Relaxed structures from a DFT study of a Ga dangling bond (backed by three N) near the interface of SiO2 on GaN(1-100)

They can include metastable forms and reference structures, such as a clean host or a free molecule. Learned potentials proposed many of the starting structures, and made any amorphous part.

A reaction's end (Ga80H5N80O70Si35, net moment 1 μB), relaxed in HSE06:
270
Lattice="12.7344 0 0 0 10.3688 0 -0.7418 0.9081 25.2844" pbc="T T T"
N 10.894 4.701 0.424
Ga 10.904 2.727 0.6
N 4.569 4.834 0.639
Ga 1.391 8.045 0.606
N 1.46 10.035 0.608
Ga 1.402 2.794 0.695
N 7.713 4.606 0.709
N 1.394 4.746 0.678
Ga 10.931 7.934 0.657
Ga 7.734 8.015 0.702
N 10.85 9.889 0.651
Ga 4.59 2.878 0.812
Ga 4.548 8.054 0.809
N 4.618 10.01 0.834
N 7.694 9.986 0.911
Ga 7.729 2.694 0.951
Ga 12.517 0.237 1.502
Ga 9.337 5.361 1.548
Ga 12.481 5.423 1.476
N 12.509 2.187 1.58
Ga 2.965 5.479 1.601
N 9.34 7.31 1.629
N 12.549 7.376 1.591
Ga 9.345 0.21 1.726
Ga 2.983 0.28 1.697
N 2.979 2.231 1.691
N 9.403 2.154 1.73
Ga 6.168 5.423 1.656
N 2.916 7.421 1.676
N 6.155 7.367 1.691
Ga 6.144 0.265 1.841
N 6.109 2.204 1.84
Ga 12.508 2.822 3.419
N 2.969 4.809 3.439
N 9.347 4.774 3.421
N 12.503 4.785 3.353
Ga 12.53 8.006 3.426
N 12.525 9.97 3.378
Ga 9.37 2.82 3.524
Ga 2.964 2.853 3.509
N 6.151 4.8 3.497
Ga 2.939 8.023 3.504
Ga 6.156 7.997 3.527
Ga 9.348 7.969 3.468
N 9.35 9.927 3.527
N 2.963 9.981 3.504
Ga 6.147 2.851 3.612
N 6.146 9.947 3.614
Ga 1.349 5.427 4.343
Ga 10.944 5.418 4.348
Ga 1.35 0.248 4.374
Ga 10.961 0.221 4.382
N 1.354 2.204 4.382
N 7.773 2.186 4.449
N 10.96 2.179 4.413
Ga 4.545 5.441 4.403
Ga 7.767 5.42 4.392
N 1.353 7.379 4.415
N 4.537 7.386 4.427
N 7.761 7.364 4.422
N 10.955 7.368 4.389
Ga 4.537 0.246 4.46
Ga 7.768 0.226 4.455
N 4.535 2.201 4.461
Ga 1.36 2.834 6.22
Ga 10.939 2.828 6.237
N 1.361 4.79 6.194
N 4.557 4.795 6.24
N 7.76 4.784 6.233
N 10.935 4.785 6.2
Ga 10.954 8.006 6.233
N 1.365 9.972 6.214
N 10.949 9.961 6.224
Ga 4.55 2.84 6.275
Ga 7.765 2.829 6.272
Ga 1.368 8.016 6.25
Ga 4.543 8.016 6.268
Ga 7.757 8.008 6.258
N 4.543 9.967 6.276
N 7.757 9.96 6.277
N 2.947 2.194 7.147
Ga 2.949 5.431 7.138
Ga 12.515 5.425 7.146
N 6.16 2.194 7.164
N 9.355 2.191 7.182
N 12.517 2.19 7.155
Ga 6.163 5.426 7.151
Ga 9.355 5.419 7.153
N -0.202 7.377 7.202
N 2.95 7.383 7.201
N 6.146 7.376 7.166
N 9.364 7.371 7.155
Ga -0.209 10.603 7.157
Ga 2.945 10.608 7.162
Ga 6.149 10.605 7.161
Ga 9.362 10.603 7.157
Ga -0.226 2.834 8.98
Ga 2.958 2.835 8.968
Ga 6.164 2.838 8.991
Ga 9.342 2.832 9.02
N -0.223 4.791 8.989
N 2.952 4.793 8.97
N 6.169 4.792 8.99
N 9.352 4.782 8.995
Ga 6.141 8.013 9.004
Ga 9.369 8.014 8.985
N -0.207 9.963 8.989
N 2.953 9.968 8.99
N 6.143 9.964 8.982
N 9.352 9.97 8.988
Ga -0.182 8.014 9.054
Ga 2.953 8.023 9.056
N 1.367 2.176 9.859
N 4.564 2.184 9.864
N 7.739 2.21 9.948
N 10.932 2.199 9.938
Ga 4.556 5.438 9.872
Ga 7.767 5.404 9.933
Ga 10.928 5.411 9.948
Ga 1.368 5.453 9.905
N 7.763 7.357 9.857
N 10.951 7.365 9.948
Ga 1.376 10.579 9.933
Ga 4.548 10.591 9.905
Ga 7.736 10.622 9.87
Ga 10.944 10.607 9.906
N 4.548 7.389 9.976
N 1.398 7.398 10.076
Ga 1.375 2.869 11.635
Ga 7.771 8.033 11.641
Ga 4.552 2.844 11.663
N 1.359 4.832 11.713
N 4.56 4.801 11.674
N 4.53 9.957 11.723
N 7.72 9.977 11.668
N 10.947 9.952 11.72
Ga 7.713 2.832 11.81
Ga 10.94 2.847 11.774
N 7.786 4.774 11.794
N 10.905 4.795 11.8
Ga 4.574 8.022 11.841
Ga 10.956 8.004 11.77
N 1.383 9.93 11.755
Ga 1.409 8.011 12.011
N 2.948 2.226 12.513
N -0.165 2.146 12.609
N 9.337 2.144 12.635
Ga 2.983 5.408 12.65
Ga 6.145 5.374 12.647
N 6.249 7.331 12.604
N 9.319 7.421 12.643
Ga 9.323 10.58 12.586
N 6.091 2.137 12.719
Ga -0.215 5.368 12.745
Ga -0.204 10.545 12.688
Ga 6.133 10.543 12.659
Ga 2.959 10.614 12.711
Ga 9.341 5.441 12.807
N -0.244 7.322 12.903
N 3.101 7.366 13.097
H 9.365 2.414 13.618
O 2.884 4.442 14.148
Si 0.039 2.762 14.238
Si 2.893 2.858 14.155
O -0.183 4.34 14.244
O 5.984 4.403 14.173
Si 6.372 7.964 14.248
Si 9.215 8.18 14.248
O 6.095 9.533 14.179
O 9.159 9.772 14.181
H 2.881 10.281 14.194
Si 5.753 2.834 14.324
O -0.23 9.613 14.26
Si 12.146 8.077 14.507
O 9.461 5.049 14.587
O 1.507 2.298 14.774
O 4.27 2.348 14.81
O 5.21 7.077 14.936
Si 3.634 7.48 14.876
O 7.828 7.601 14.882
O 10.603 7.757 14.93
O 11.653 1.935 15.052
O 6.661 2.157 15.44
O 3.687 8.914 15.671
O 2.85 6.449 15.833
O 0.158 7.39 15.754
Si 9.355 4.724 16.156
O 7.895 4.147 16.498
Si 11.367 2.313 16.591
O 10.382 3.557 16.589
Si 7.262 2.719 16.823
O 8.24 1.502 17.152
O 0.03 2.735 17.265
O 9.6 5.882 17.254
Si 3.891 9.165 17.276
O 10.773 1.052 17.398
Si 0.094 7.588 17.372
Si 2.785 6.418 17.464
O 0.392 9.162 17.584
O 2.785 10.291 17.636
O 1.246 6.59 17.922
O 3.629 7.71 17.952
O 5.275 9.64 17.991
O 6.293 2.984 18.07
O 3.415 5.101 18.145
Si 9.364 1.097 18.192
O 11.482 7.282 18.184
Si 1.437 9.989 18.479
Si 10.115 6.548 18.625
Si 0.435 2.51 18.809
O 9.045 10.039 18.79
O 0.813 0.969 19.057
O 1.652 3.463 19.118
O 8.944 7.53 19.136
O 9.424 2.248 19.328
Si 3.102 4.043 19.341
O 4.159 2.838 19.4
Si 5.741 2.582 19.522
Si 5.627 9.868 19.584
O 1.846 9.012 19.673
O 6.042 1.038 19.823
O 11.959 2.943 19.763
Si 8.559 8.922 19.828
O 10.43 5.618 19.937
O 6.943 9.005 20.012
Si 10.603 2.405 20.428
O 4.314 9.588 20.511
O 6.399 3.428 20.742
O 3.113 4.714 20.799
Si 2.922 8.799 20.836
O 3.334 7.264 20.935
O 10.897 0.927 20.968
O 8.165 5.339 21.162
O 5.477 5.821 21.233
O 9.422 9.12 21.201
Si 9.765 5.091 21.326
O 10.096 3.512 21.481
Si 6.694 4.794 21.547
Si 3.881 5.903 21.533
O 12.056 9.001 21.779
Si 10.711 9.923 21.793
O 2.059 9.179 22.137
O 10.342 5.768 22.715
H 6.755 8.815 22.7
Si 0.582 9.304 22.79
O 3.484 5.795 23.11
O 0.309 10.886 23.125
O 6.71 4.681 23.17
O 10.516 10.425 23.31
O 8.208 11.049 23.84
O 2.625 0.896 23.858
O 5.423 11.079 23.901
O 8.27 6.605 23.967
Si 9.876 6.463 24.112
O 5.627 6.805 24.151
O 0.557 8.442 24.151
Si 9.742 1.035 24.294
Si 1.093 1.293 24.271
Si 6.901 5.847 24.263
O 10.09 2.596 24.375
O 0.786 2.854 24.377
Si 4.036 6.616 24.376
O 10.441 7.92 24.381
Si 4.026 1.304 24.512
O 3.479 8.095 24.529
H 7.019 8.739 24.457
Si 6.856 1.173 24.555
O 4.07 2.896 24.556
O 6.945 2.744 24.672
H 0.684 5.988 24.997
